Relaxed surfaces of Zr3CoP2 (Pnma)

Miller indices refer to the conventional cell with roughly a = 10.5 Å, b = 3.7 Å, c = 10.4 Å. A slab's termination, or an adsorbate's site, needn't be the most stable one. Unless it was free, the lattice is the bulk crystal's, which may come from another functional.

A (013) slab (20 Co, 40 P and 60 Zr atoms), relaxed in r2SCAN:
120
Lattice="10.4573 0 0 0 15.1829 0 0 0 26.3176" pbc="T T F"
P 5.435 3.37 7.613
P 8.51 6.005 7.633
P 10.251 10.961 7.613
P 7.176 13.596 7.633
Zr 5.925 0.745 7.926
Zr 8.091 3.346 7.936
Zr 9.761 8.337 7.926
Zr 7.595 10.937 7.936
Co 1.353 0.651 7.958
Co 3.875 8.243 7.958
Zr 3.89 5.666 8.135
Zr 1.339 13.257 8.135
Zr 9.194 0.242 8.27
Co 6.455 5.261 8.306
P 1.796 7.487 8.312
Zr 6.492 7.833 8.27
Co 9.231 12.853 8.306
P 3.433 15.078 8.312
P 0.24 2.566 8.354
P 4.989 10.158 8.354
Zr 3.131 2.555 8.524
Zr 0.447 5.211 8.507
Zr 2.097 10.146 8.524
Zr 4.782 12.803 8.507
P 7.254 1.105 10.081
P 8.432 8.696 10.081
Co 1.413 3.419 10.179
P 5.501 6.035 10.176
Co 3.816 11.011 10.179
P 10.185 13.627 10.176
Zr 5.801 3.36 10.343
Zr 8.215 5.868 10.332
Zr 9.885 10.951 10.343
Zr 7.471 13.46 10.332
Zr 1.296 0.654 10.39
Zr 3.933 8.245 10.39
Zr 9.268 2.909 10.786
Zr 6.418 10.5 10.786
Zr 4.692 0.246 10.89
Co 9.149 0.247 10.899
Zr 0.537 7.838 10.89
Co 6.537 7.838 10.899
Zr 3.121 5.138 11.114
P 0.289 5.157 11.115
Zr 2.107 12.729 11.114
P 4.939 12.749 11.115
P 3.22 2.445 11.244
P 2.009 10.037 11.244
P 7.287 3.811 12.497
P 8.399 11.403 12.497
P 10.176 1.118 12.682
P 5.51 8.709 12.682
Zr 7.411 1.008 12.772
Co 1.415 6.112 12.757
Zr 8.275 8.599 12.772
Co 3.814 13.703 12.757
Zr 5.77 6.016 12.866
Zr 9.916 13.607 12.866
Zr 1.214 3.36 12.986
Zr 4.015 10.951 12.986
Zr 9.244 5.603 13.331
Zr 6.442 13.195 13.331
Zr 2.182 0.364 13.545
Zr 4.687 2.947 13.451
Zr 3.046 7.955 13.545
Zr 0.541 10.539 13.451
P 4.947 0.254 13.636
Co 9.043 2.852 13.56
P 0.282 7.845 13.636
Co 6.643 10.443 13.56
P 3.171 5.152 13.821
P 2.058 12.743 13.821
P 7.238 6.518 15.074
P 8.448 14.109 15.074
Zr 7.336 3.825 15.203
P 10.168 3.806 15.203
P 5.518 11.397 15.203
Zr 8.35 11.417 15.203
Co 3.92 1.125 15.419
Zr 9.92 1.125 15.427
Co 1.308 8.716 15.419
Zr 5.766 8.717 15.427
Zr 1.189 6.054 15.531
Zr 4.04 13.646 15.531
Zr 6.525 0.718 15.927
Zr 9.161 8.309 15.927
Zr 2.243 3.095 15.986
Zr 4.656 5.603 15.975
Zr 2.986 10.686 15.986
Zr 0.572 13.195 15.975
P 4.956 2.928 16.141
Co 9.045 5.544 16.139
P 0.273 10.519 16.141
Co 6.641 13.135 16.139
P 2.026 0.267 16.237
P 3.203 7.858 16.237
Zr 10.011 3.752 17.81
Zr 7.326 6.408 17.794
Zr 5.675 11.343 17.81
Zr 8.36 14 17.794
Zr 3.965 1.13 18.047
P 8.662 1.476 18.006
Co 4.003 3.702 18.012
P 10.218 6.397 17.963
Zr 1.263 8.721 18.047
P 7.024 9.068 18.006
Co 1.226 11.293 18.012
P 5.468 13.988 17.963
Zr 6.568 3.297 18.183
Zr 9.118 10.888 18.183
Zr 0.696 0.626 18.392
Co 6.582 0.72 18.36
Zr 2.366 5.617 18.382
Zr 4.532 8.218 18.392
Co 9.104 8.312 18.36
Zr 2.862 13.209 18.382
P 1.947 2.958 18.684
P 5.022 5.594 18.704
P 3.282 10.55 18.684
P 0.206 13.185 18.704

A (101) slab (8 Co, 16 P and 24 Zr atoms), relaxed in r2SCAN:
48
Lattice="3.6848 0 0 0 14.7538 0 0 0 29.651" pbc="T T F"
Zr 0.921 4.314 7.649
Zr 2.764 1.26 8.182
Zr 0.921 7.686 9.039
P 2.764 13.516 9.007
Co 2.764 3.657 9.102
P 2.764 5.883 9.171
P 0.921 2.434 9.614
Zr 0.921 11.527 9.792
P 2.764 9.484 9.896
Zr 0.921 14.712 10.635
Zr 0.921 4.874 10.868
Co 0.921 9.214 11.112
Co 2.764 12.854 11.148
Zr 2.764 2.352 11.586
Zr 2.764 7.302 11.708
P 0.921 12.571 12.32
Zr 2.764 10.565 12.516
P 2.764 4.79 12.819
P 0.921 1.335 13.344
Co 0.921 3.644 13.326
P 0.921 8.594 13.287
Zr 2.764 14.178 13.54
Zr 0.921 6.025 14.367
Zr 2.764 2.752 14.773
Zr 0.921 11.861 14.878
Zr 2.764 8.588 15.284
Zr 0.921 0.436 16.111
Co 2.764 10.969 16.325
P 2.764 13.279 16.307
P 2.764 6.02 16.364
P 0.921 9.823 16.832
Zr 0.921 4.048 17.135
P 2.764 2.042 17.331
Zr 0.921 7.311 17.943
Zr 0.921 12.261 18.065
Co 0.921 1.759 18.503
Co 2.764 5.399 18.539
Zr 2.764 9.74 18.783
Zr 2.764 14.655 19.016
P 0.921 5.129 19.755
Zr 2.764 3.086 19.859
P 2.764 12.18 20.037
P 0.921 8.73 20.48
Co 0.921 10.956 20.549
P 0.921 1.098 20.644
Zr 2.764 6.927 20.612
Zr 0.921 13.353 21.469
Zr 2.764 10.3 22.002

A (201) slab (12 Co, 24 P and 36 Zr atoms), relaxed in r2SCAN:
72
Lattice="3.6848 0 0 0 23.2944 0 0 0 27.9481" pbc="T T F"
Zr 0.921 3.436 7.779
Zr 2.764 5.962 7.779
P 0.921 12.606 7.838
Zr 0.921 0.126 7.986
Zr 0.921 15.197 8.047
P 2.764 8.694 8.103
Co 0.921 7.549 8.422
Zr 0.921 19.488 8.446
Co 2.764 1.876 8.575
P 2.764 21.465 8.642
P 2.764 17.703 8.965
Zr 0.921 10.253 9.199
Zr 2.764 12.969 9.644
P 0.921 5.643 9.748
Co 2.764 15.619 9.678
Co 0.921 21.643 9.852
P 0.921 1.934 9.953
Zr 2.764 3.847 10.543
Zr 2.764 7.523 10.54
P 0.921 14.678 10.642
Zr 2.764 0.085 10.766
Zr 0.921 17.351 10.914
P 2.764 10.692 11.141
Zr 2.764 19.984 11.079
P 0.921 21.711 12.119
Zr 0.921 12.556 12.351
Zr 2.764 15.149 12.513
Zr 0.921 1.994 12.589
Zr 0.921 5.576 12.609
Zr 0.921 9.241 12.565
P 2.764 17.856 12.823
P 2.764 7.424 13.308
Co 2.764 11.018 13.378
P 2.764 3.809 13.455
Co 0.921 16.905 13.688
Zr 0.921 19.526 13.915
Zr 2.764 22.28 14.033
Co 2.764 1.606 14.26
P 0.921 14.702 14.493
Co 0.921 7.493 14.57
P 0.921 11.087 14.64
P 0.921 0.655 15.125
Zr 2.764 12.935 15.339
Zr 0.921 3.362 15.435
Zr 2.764 9.27 15.383
Zr 2.764 16.517 15.359
Zr 2.764 5.955 15.597
P 2.764 20.094 15.829
P 0.921 7.819 16.807
Zr 0.921 21.822 16.869
Zr 2.764 1.16 17.034
Zr 0.921 18.426 17.183
P 2.764 3.833 17.306
Zr 0.921 10.988 17.408
Zr 0.921 14.664 17.405
P 2.764 16.577 17.996
Co 2.764 20.162 18.096
P 2.764 12.868 18.2
Co 0.921 2.892 18.27
Zr 0.921 5.542 18.304
Zr 2.764 8.258 18.749
P 0.921 0.807 18.983
P 0.921 20.341 19.306
Co 0.921 16.635 19.373
Co 2.764 10.962 19.526
Zr 2.764 22.318 19.502
P 0.921 9.817 19.845
Zr 2.764 3.314 19.901
Zr 2.764 18.385 19.962
P 2.764 5.905 20.11
Zr 0.921 12.549 20.169
Zr 2.764 15.075 20.169

A (212) slab (16 Co, 32 P and 48 Zr atoms), relaxed in r2SCAN:
96
Lattice="12.7527 0 0 4.2589 12.0635 0 0 0 25.7918" pbc="T T F"
P 5.429 10.352 7.572
Zr 15.668 10.42 8.201
Co 13.226 5.018 8.43
P 8.516 3.096 8.492
Zr 14.945 6.758 8.463
Co 8.058 7.929 8.483
P 12.292 7.102 8.649
P 3.609 1.196 8.685
Zr 10.582 4.831 8.692
Zr 5.432 7.89 8.754
Zr 1.013 0.635 8.903
Zr 5.852 2.631 8.877
P 12.69 3.052 9.255
P 4.859 5.13 9.289
Zr 10.536 1.505 9.356
Zr 2.603 3.598 9.408
Zr 7.628 5.516 9.38
Zr 7.465 10.367 9.366
Co 7.889 1.115 9.453
P 13.496 11.292 9.471
Zr 10.722 11.118 9.639
Co 4.837 10.18 9.756
Zr 10.115 7.823 10.015
P 3.199 8.689 10.139
Zr 13.29 8.852 10.49
P 7.444 7.938 10.575
Zr 12.849 5.555 10.807
Co 5.825 6.444 10.924
Co 11.289 3.546 11.014
P 6.39 1.448 11.105
Zr 8.485 3.182 11.23
P 10.072 5.473 11.222
Zr 3.7 1.079 11.343
Zr 3.205 6.275 11.294
P 5.753 11.573 11.265
Zr 15.747 11.218 11.386
Zr 13.287 2.03 11.862
Zr 5.531 3.96 11.893
P 2.772 3.564 12
Zr 5.344 8.873 11.988
P 11.259 9.714 11.984
Co 9.955 11.574 11.954
Zr 12.754 12.051 11.988
P 10.588 1.666 12.057
Co 15.437 8.725 12.281
Zr 8.495 9.553 12.345
Zr 7.987 6.335 12.673
P 13.821 7.257 12.692
P 5.296 6.375 13.1
Zr 11.13 7.297 13.119
Zr 10.622 4.079 13.447
Co 3.68 4.907 13.51
P 8.529 11.966 13.735
Zr 6.363 1.581 13.804
Co 9.162 2.057 13.838
P 7.858 3.918 13.808
Zr 13.773 4.759 13.804
P 3.593 10.067 13.792
Zr 13.586 9.672 13.899
Zr 5.83 11.602 13.93
Zr 11.158 0.489 14.449
Zr 3.37 2.414 14.406
P 13.364 2.059 14.527
Zr 3.159 7.356 14.498
P 9.045 8.159 14.57
Zr 10.632 10.45 14.561
P 8.468 0.12 14.687
Co 7.829 10.085 14.778
Co 13.293 7.188 14.868
Zr 6.268 8.077 14.985
P 11.673 5.694 15.217
Zr 5.827 4.78 15.302
P 3.165 4.943 15.653
Zr 9.002 5.809 15.777
Co 1.527 3.452 16.035
Zr 8.395 2.514 16.153
Co 6.969 0.453 16.339
P 5.621 2.34 16.321
Zr 4.322 0.063 16.436
Zr 11.652 3.265 16.426
Zr 11.489 8.115 16.411
Zr 3.761 10.034 16.384
P 14.258 8.502 16.503
P 6.427 10.579 16.537
Zr 1.093 0.933 16.889
Zr 13.265 11.001 16.915
Zr 13.685 5.742 17.038
P 11.249 0.372 17.107
P 6.825 6.53 17.143
Zr 8.535 8.801 17.1
Co 11.059 5.702 17.309
Zr 4.172 6.874 17.328
P 10.601 10.536 17.3
Co 5.891 8.614 17.362
Zr 3.45 3.212 17.591
P 13.688 3.28 18.219

A (311) slab (20 Co, 40 P and 60 Zr atoms), relaxed in r2SCAN:
120
Lattice="11.0407 0 0 3.6894 14.763 0 0 0 27.3829" pbc="T T F"
Co 5.42 3.258 7.674
Zr 5.846 0.846 7.866
P 2.289 4.991 7.94
Co 13.001 13.656 8.304
P 6.016 14.63 8.305
Zr 2.875 2.464 8.405
Zr 4.338 12.636 8.448
Zr 10.804 1.018 8.46
P 10.375 7.075 8.478
P 12.96 11.47 8.633
Zr 11.143 9.57 8.749
P 8.812 10.824 8.697
Zr 7.703 3.139 8.925
Zr 10.854 4.497 8.952
Zr 7.832 6.327 9.052
Zr 10.578 12.834 9.099
P 8.255 0.573 9.206
Co 8.756 8.63 9.243
Zr 4.619 5.159 9.273
P 4.388 7.955 9.272
Zr 6.354 9.726 9.385
Co 4.178 0.484 9.681
P 5.247 2.542 9.76
Zr 1.934 6.958 9.763
Zr 7.415 12.779 9.783
Co 2.245 4.332 10.088
P 0.966 2.543 10.397
Zr 3.284 10.017 10.636
Co 11.858 11.198 10.651
P 5.033 11.973 10.825
Zr 13.34 13.416 10.798
P 9.056 4.589 10.922
Zr 5.182 14.757 10.876
P 7.631 8.299 11.126
Zr 6.481 0.612 11.207
Zr 10.105 7.091 11.161
P 11.898 9.053 11.245
Zr 9.508 1.992 11.336
Zr 9.376 10.427 11.37
Co 7.511 6.126 11.535
Zr 3.414 2.598 11.666
Zr 6.423 3.831 11.699
P 3.279 5.462 11.695
Zr 5.143 7.369 11.767
P 10.853 12.837 11.775
P 7.678 14.724 11.953
Co 6.629 12.777 12.243
Zr 11.781 4.571 12.257
Zr 6.369 10.26 12.517
Co 0.87 2.002 12.595
P 10.744 0.131 12.908
Co 10.737 8.729 13.132
Zr 2.107 7.506 13.16
P 7.635 2.053 13.277
P 3.862 9.499 13.252
Zr 12.147 10.94 13.253
Zr 3.941 12.31 13.333
P 6.491 5.829 13.585
Zr 8.889 12.891 13.564
Zr 8.927 4.558 13.662
Zr 8.235 7.857 13.721
P 10.671 6.586 13.798
Zr 11.962 14.287 13.819
Zr 2.18 0.105 14.05
Zr 5.015 1.474 14.13
P 2.259 2.915 14.131
P 9.527 10.362 14.106
Zr 4.015 4.909 14.223
Co 6.425 3.685 14.251
P 6.418 12.284 14.475
Co 5.251 10.413 14.788
Zr 10.793 2.154 14.865
Zr 5.382 7.843 15.126
Co 14.223 14.4 15.14
P 13.173 12.454 15.43
Zr 12.019 5.045 15.616
P 9.999 14.341 15.608
P 2.843 6.953 15.688
Zr 10.74 8.584 15.684
Zr 2.708 9.816 15.717
Co 9.651 6.289 15.848
Zr 7.786 1.987 16.013
Zr 7.654 10.423 16.047
P 5.264 3.362 16.138
Zr 7.058 5.324 16.222
Zr 10.681 11.803 16.176
P 9.531 4.116 16.257
P 8.106 7.826 16.461
Zr 4.629 12.42 16.507
P 1.088 0.441 16.557
Zr 7.511 13.762 16.585
Co 5.304 1.217 16.732
Zr 2.837 2.398 16.747
P 5.156 9.872 16.986
Co 3.877 8.083 17.295
Zr 4.188 5.456 17.62
P 11.915 9.872 17.623
Zr 13.437 14.399 17.6
Co 12.984 11.931 17.702
Zr 10.808 2.689 17.998
Co 8.406 3.785 18.14
P 1.733 4.46 18.111
Zr 12.543 7.256 18.11
P 8.907 11.842 18.177
Zr 9.331 6.087 18.331
Zr 10.274 14.344 18.284
Zr 6.308 7.918 18.431
Zr 9.459 9.276 18.458
Zr 6.019 2.845 18.633
P 8.35 1.591 18.686
P 4.202 0.945 18.75
P 6.787 5.339 18.905
Zr 6.358 11.397 18.923
Zr 5.473 14.542 18.935
Zr 3.247 9.95 18.978
P 3.795 12.548 19.078
Co 7.851 13.522 19.079
P 3.833 7.424 19.443
Zr 11.316 11.569 19.517
Co 11.742 9.157 19.709

A (212) slab (16 Co, 32 P and 48 Zr atoms), relaxed in r2SCAN:
96
Lattice="12.7527 0 0 4.2589 12.0635 0 0 0 25.0628" pbc="T T F"
P 5.209 6.549 7.594
Zr 11.372 7.373 7.859
P 4.269 0.102 8.122
Co 9.02 2 8.086
Zr 10.696 3.801 8.069
Co 3.794 4.907 8.064
Zr 6.35 1.823 8.325
P 8.082 4.073 8.309
P 16.306 10.27 8.297
Zr 13.923 4.877 8.398
Zr 5.842 11.681 8.513
Zr 13.725 9.716 8.601
P 8.415 0.066 8.928
P 13.355 2.111 8.946
Zr 11.087 0.6 9.035
Zr 3.361 2.503 9.021
Zr 10.54 10.574 9
Zr 3.23 7.41 9.066
P 9.25 8.294 9.138
Co 7.906 10.201 9.083
Co 13.359 7.249 9.191
Zr 6.491 8.099 9.193
Zr 5.878 4.853 9.601
P 11.727 5.711 9.778
Zr 9.059 5.854 10.145
P 3.19 4.914 10.178
Zr 8.607 2.547 10.47
Co 1.563 3.446 10.569
Co 7.022 0.558 10.678
P 6.393 10.497 10.734
P 5.802 2.476 10.837
Zr 4.222 0.168 10.874
Zr 11.703 3.287 10.918
P 14.232 8.576 10.903
Zr 11.499 8.215 11.031
Zr 3.698 10.149 10.973
Zr 1.249 0.952 11.512
Zr 13.285 11.099 11.501
P 11.242 0.587 11.624
Zr 13.84 5.873 11.585
P 6.985 6.715 11.586
Co 5.68 8.565 11.582
Zr 8.503 9.051 11.63
P 10.589 10.731 11.707
Co 11.205 5.729 11.912
Zr 4.242 6.538 11.987
Zr 3.725 3.325 12.301
P 9.573 4.262 12.331
P 13.779 3.373 12.732
Zr 6.874 4.31 12.762
Zr 6.357 1.097 13.076
Co 12.147 1.906 13.151
P 12.11 7.047 13.439
P 4.269 8.968 13.356
Zr 6.355 10.647 13.433
P 3.614 0.92 13.477
Zr 9.512 1.762 13.478
Co 9.178 11.134 13.481
Zr 9.35 6.682 13.551
Zr 14.326 8.599 13.562
Zr 16.112 11.484 14.032
Zr 11.648 4.348 14.145
Zr 11.16 9.549 14.09
P 4.797 5.159 14.226
Zr 6.377 7.467 14.189
P 13.379 11.122 14.16
P 8.466 9.201 14.328
Co 3.578 7.077 14.385
Co 9.036 4.189 14.494
Zr 1.992 5.088 14.593
Zr 1.54 1.781 14.918
P 7.41 2.721 14.885
P 11.625 1.924 15.284
Zr 4.721 2.782 15.462
Co 9.993 0.386 15.872
P 5.608 11.404 15.925
Zr 8.367 11.6 15.87
Zr 7.369 0.225 15.996
Zr 7.238 5.132 16.042
Zr 12.265 7.035 16.027
Co 6.952 9.497 15.98
P 9.997 5.523 16.116
P 14.937 7.568 16.135
Zr 4.318 9.124 16.063
Zr 13.886 9.982 16.462
Zr 9.016 8.017 16.55
Zr 9.429 2.757 16.664
Zr 4.249 5.812 16.737
P 2.517 3.561 16.754
P 11.304 9.428 16.766
P 6.331 7.532 16.94
Co 6.805 2.728 16.999
Zr 12.656 3.833 16.994
Co 14.332 5.634 16.977
Zr 11.98 0.261 17.203
P 5.39 1.086 17.469

A (211) slab (16 Co, 32 P and 48 Zr atoms), relaxed in r2SCAN:
96
Lattice="11.0407 0 0 2.4596 12.5546 0 0 0 26.537" pbc="T T F"
P 7.625 2.159 7.547
Zr 9.995 1.117 7.833
Co 6.556 7.038 7.937
P 3.561 8.819 7.87
P 11.718 11.084 8.007
Zr 5.284 1.272 8.419
Co 7.634 0.095 8.477
P 5.677 12.102 8.592
Zr 6.799 4.437 8.698
Zr 9.143 10.367 8.707
Zr 4.071 6.407 8.861
Zr 12.102 8.578 8.934
Zr 11.851 5.183 9.008
Zr 5.877 9.214 9.144
P 4.197 3.581 9.243
Zr 8.878 7.144 9.159
Zr 3.236 11.156 9.24
Co 10.894 2.894 9.393
Zr 2.157 1.768 9.673
P 9.453 4.665 9.905
P 6.459 6.732 10.123
Co 3.487 8.597 10.108
Zr 8.283 2.148 10.192
P 6.463 0.124 10.384
P 10.774 0.895 10.363
Zr 11.405 11.524 10.642
Co 5.242 4.972 10.705
P 2.175 6.873 10.699
P 10.308 9.016 10.84
Co 8.762 10.624 11.181
Zr 6.44 11.916 11.152
P 4.487 10.056 11.438
Zr 5.441 2.441 11.505
Zr 2.734 4.41 11.584
Zr 10.734 6.545 11.739
Zr 7.715 8.383 11.724
Zr 10.709 3.291 11.901
Zr 7.704 5.143 11.91
Zr 4.645 7.283 12.053
P 2.897 1.644 12.212
Zr 1.913 9.222 12.163
Co 9.67 0.998 12.325
Zr 3.4 12.339 12.506
P 8.189 2.691 12.842
P 5.17 4.752 12.937
Co 2.185 6.694 12.933
Zr 7.045 0.154 13.001
P 7.684 10.749 13.225
P 11.938 11.538 13.312
Zr 10.117 9.578 13.536
Co 3.937 3.038 13.604
P 11.992 4.98 13.6
P 8.973 7.042 13.695
Zr 5.181 9.948 14.031
Co 7.492 8.735 14.212
P 3.224 8.088 14.325
Zr 4.209 0.51 14.374
Zr 1.476 2.449 14.484
Zr 9.458 4.59 14.627
Zr 6.454 6.441 14.636
Zr 9.447 1.349 14.813
Zr 6.428 3.187 14.798
Zr 3.388 5.323 14.953
Zr 11.721 7.291 15.032
P 4.094 12.231 15.099
Zr 2.141 10.371 15.385
Co 10.859 11.663 15.356
P 6.855 0.716 15.697
P 3.946 2.86 15.838
Co 11.92 4.761 15.832
Zr 8.217 10.763 15.895
P 6.388 8.838 16.174
P 10.699 9.608 16.153
Zr 8.879 7.584 16.345
Co 2.635 1.136 16.429
P 10.703 3.001 16.414
P 7.709 5.067 16.632
Zr 3.964 7.965 16.864
Co 6.268 6.839 17.144
P 1.925 6.151 17.294
Zr 5.345 11.131 17.297
Zr 0.245 0.518 17.393
Zr 8.285 2.588 17.378
Zr 5.311 4.549 17.53
Zr 5.06 1.154 17.604
Zr 2.05 3.326 17.676
Zr 10.363 5.295 17.839
Zr 10.479 11.92 17.83
P 2.904 10.185 17.945
Zr 11.878 8.46 18.118
Co 9.528 9.638 18.06
P 7.904 11.203 18.531
Co 10.606 2.695 18.6
P 2.56 0.913 18.667
Zr 7.167 8.616 18.704
P 9.537 7.573 18.99

A (001) slab (4 Co, 8 P and 12 Zr atoms), relaxed in r2SCAN:
24
Lattice="3.6848 0 0 0 10.4573 0 0 0 24.3699" pbc="T T F"
P 2.764 10.087 7.646
Zr 2.764 7.255 7.698
Co 0.921 8.99 8.143
Zr 0.921 4.81 8.548
Zr 0.921 1.237 8.825
P 2.764 3.315 9.707
P 0.921 7.27 9.67
Zr 2.764 9.229 10.2
Co 2.764 1.377 10.723
Zr 2.764 5.806 10.965
P 0.921 0.328 11.416
Zr 0.921 3.044 11.751
Zr 0.921 8.273 12.619
P 0.921 5.556 12.954
Zr 2.764 0.577 13.405
Co 2.764 6.605 13.647
Zr 2.764 4 14.17
P 0.921 2.041 14.7
P 2.764 8.544 14.663
Zr 0.921 6.466 15.545
Zr 0.921 10.039 15.822
Co 0.921 3.761 16.227
Zr 2.764 2.026 16.672
P 2.764 4.859 16.724

A (112) slab (16 Co, 32 P and 48 Zr atoms), relaxed in r2SCAN:
96
Lattice="11.0875 0 0 -2.4492 12.5153 0 0 0 26.8888" pbc="T T F"
Zr 6.564 1.237 7.806
Zr 5.967 11.058 7.919
P 6.441 3.936 7.955
Co 4.599 2.643 8.1
Co 8.36 11.887 8.281
Zr 3.988 5.195 8.518
P 9.165 0.902 8.649
P 1.967 6.906 8.679
P 3.421 11.012 8.766
Zr 4.287 8.284 9
Zr 6.972 6.278 9.072
Zr 1.172 9.424 9.086
P -0.786 11.203 9.177
Zr 8.681 3.411 9.328
P 6.898 8.907 9.339
Zr 3.904 0.31 9.386
P 2.858 2.828 9.429
Zr 0.735 1.295 9.589
Zr 0.839 4.652 9.923
P 9.461 5.879 10.025
Co 0.239 7.143 10.12
Co 5.261 10.284 10.137
Zr 5.548 3.033 10.443
Zr 7.67 11.31 10.545
Zr 7.193 0.351 10.587
Zr 9.22 8.548 10.592
Co 9.69 1.511 10.83
P 5.182 5.851 10.843
Co 3.391 4.479 10.88
Zr 2.715 7.059 11.324
Zr 2.996 10.313 11.477
P 0.714 8.827 11.588
P 7.973 2.69 11.73
P 4.736 0.448 11.831
Zr -0.146 11.399 11.819
Zr 5.912 8.223 11.903
Zr 2.69 2.148 12.145
Zr 7.617 5.362 12.123
P 0.268 0.591 12.177
P 5.61 10.844 12.29
P 1.787 4.713 12.433
Zr -0.419 3.181 12.533
Zr -0.296 6.454 12.689
Co -0.933 9.067 13.012
P 8.345 7.758 13.11
Co 3.916 12.008 13.145
Zr 4.399 4.99 13.289
Zr 8.844 0.677 13.381
Zr 5.983 2.249 13.508
Zr 7.979 10.452 13.6
Co 8.462 3.434 13.744
P 4.033 7.683 13.779
Co 2.223 6.375 13.876
Zr 1.586 8.987 14.2
Zr 1.709 12.261 14.356
P -0.496 10.728 14.455
P 6.768 4.597 14.599
Zr 1.05 0.778 14.744
P 3.472 2.335 14.712
Zr 4.761 10.079 14.766
Zr 6.466 7.218 14.986
P 10.091 2.478 15.058
Zr 1.436 4.043 15.07
P 6.855 0.236 15.159
P 0.576 6.615 15.301
Zr 9.382 5.129 15.412
Zr -1.424 8.382 15.565
P 7.196 9.59 16.046
Co -2.101 10.962 16.009
Co 5.138 1.415 16.058
Zr 7.634 2.575 16.301
Zr 4.708 4.131 16.344
Zr 3.158 6.893 16.297
Zr 6.83 12.409 16.446
Co 7.117 5.158 16.751
Co 1.051 8.299 16.768
P 2.917 9.562 16.864
Zr 0.451 10.79 16.965
Zr 3.005 1.631 17.3
P 0.882 0.098 17.46
Zr -0.164 2.616 17.503
P 5.48 6.535 17.55
Zr 3.697 12.03 17.561
P 2.077 4.238 17.711
Zr 0.118 6.017 17.803
Zr 5.406 9.163 17.817
Zr 8.091 7.158 17.889
P 8.957 4.43 18.122
P 5.663 2.024 18.239
P -0.676 8.535 18.21
Zr 8.39 10.247 18.371
Co 4.018 3.554 18.608
Co 10.228 0.284 18.789
P 5.937 11.505 18.934
Zr 6.411 4.383 18.969
Zr 8.263 1.69 19.083

A (100) slab (4 Co, 8 P and 12 Zr atoms), relaxed in r2SCAN with the first 10 atoms held:
24
Lattice="3.6848 0 0 0 10.4076 0 0 0 24.873" pbc="T T F"
P 0.921 5.17 10.437
Co 2.764 9.088 11.066
Zr 0.921 0.659 11.193
Zr 2.764 6.471 11.892
P 0.921 8.452 12.144
P 2.764 1.955 12.729
Zr 0.921 3.937 12.981
Zr 2.764 9.749 13.68
Co 0.921 1.319 13.807
P 2.764 5.237 14.436
P 2.764 3.223 7.523
Zr 0.921 1.45 8.064
Co 0.921 4.096 8.368
Zr 2.764 5.81 8.483
P 2.764 10.396 9.28
Zr 0.921 8.153 9.492
Zr 2.764 3.138 10.255
Zr 0.921 7.27 14.618
Zr 2.764 2.255 15.381
P 0.921 0.011 15.593
Zr 0.921 4.597 16.39
Co 2.764 6.311 16.505
Zr 2.764 8.958 16.809
P 0.921 7.185 17.35

A (102) slab (12 Co, 24 P and 36 Zr atoms), relaxed in r2SCAN with the first 24 atoms held:
72
Lattice="3.6848 0 0 0 23.3611 0 0 0 28.3035" pbc="T T F"
Zr 2.764 12.548 12.159
Zr 0.921 15.362 12.23
P 2.764 19.821 12.904
P 2.764 0.499 13.116
Zr 2.764 3.326 13.086
Zr 2.764 9.196 13.147
Zr 0.921 21.774 13.38
Zr 0.921 6.407 13.624
P 0.921 11.079 13.663
Co 0.921 13.315 13.986
Zr 2.764 17.284 14.024
Co 0.921 19.139 13.954
P 2.764 14.564 14.076
Zr 0.921 1.263 15.024
P 0.921 3.983 14.973
Co 2.764 5.231 15.062
Co 2.764 22.769 15.095
P 2.764 7.468 15.385
Zr 2.764 12.14 15.424
Zr 2.764 20.134 15.668
Zr 0.921 9.35 15.901
P 0.921 18.048 15.933
Zr 0.921 15.221 15.962
P 0.921 22.087 16.145
Zr 0.921 1.402 7.625
Zr 2.764 21.878 7.572
P 2.764 5.868 8.338
P 2.764 9.945 8.558
Zr 2.764 12.587 8.605
Zr 0.921 7.819 8.688
Zr 2.764 18.61 8.651
Zr 0.921 15.867 8.98
Co 0.921 22.665 9.029
P 0.921 20.416 9.15
Co 0.921 5.07 9.199
P 2.764 0.564 9.376
Zr 2.764 3.26 9.449
P 0.921 13.355 10.285
Co 2.764 14.633 10.276
Co 2.764 8.724 10.446
Zr 0.921 10.639 10.441
P 2.764 16.841 10.735
Zr 2.764 21.595 10.803
Zr 2.764 6.138 10.985
Zr 0.921 1.162 11.274
P 0.921 4.067 11.279
Zr 0.921 18.712 11.278
P 0.921 8.069 11.46
Zr 2.764 3.214 16.836
Zr 0.921 5.979 16.893
P 2.764 10.524 17.586
Zr 2.764 23.224 17.744
P 2.764 14.642 17.835
Zr 2.764 17.46 17.775
Zr 0.921 12.479 18.044
P 0.921 1.723 18.314
Zr 0.921 20.342 18.36
Zr 2.764 7.941 18.599
Co 0.921 9.858 18.582
Co 0.921 3.934 18.806
P 2.764 5.211 18.779
Zr 0.921 15.362 19.612
P 0.921 17.986 19.732
Co 2.764 13.535 19.809
Co 2.764 19.196 19.894
P 2.764 21.494 19.882
Zr 2.764 2.639 20.059
Zr 2.764 10.803 20.341
Zr 0.921 23.303 20.349
Zr 0.921 6.024 20.434
P 0.921 8.658 20.479
P 0.921 12.757 20.702
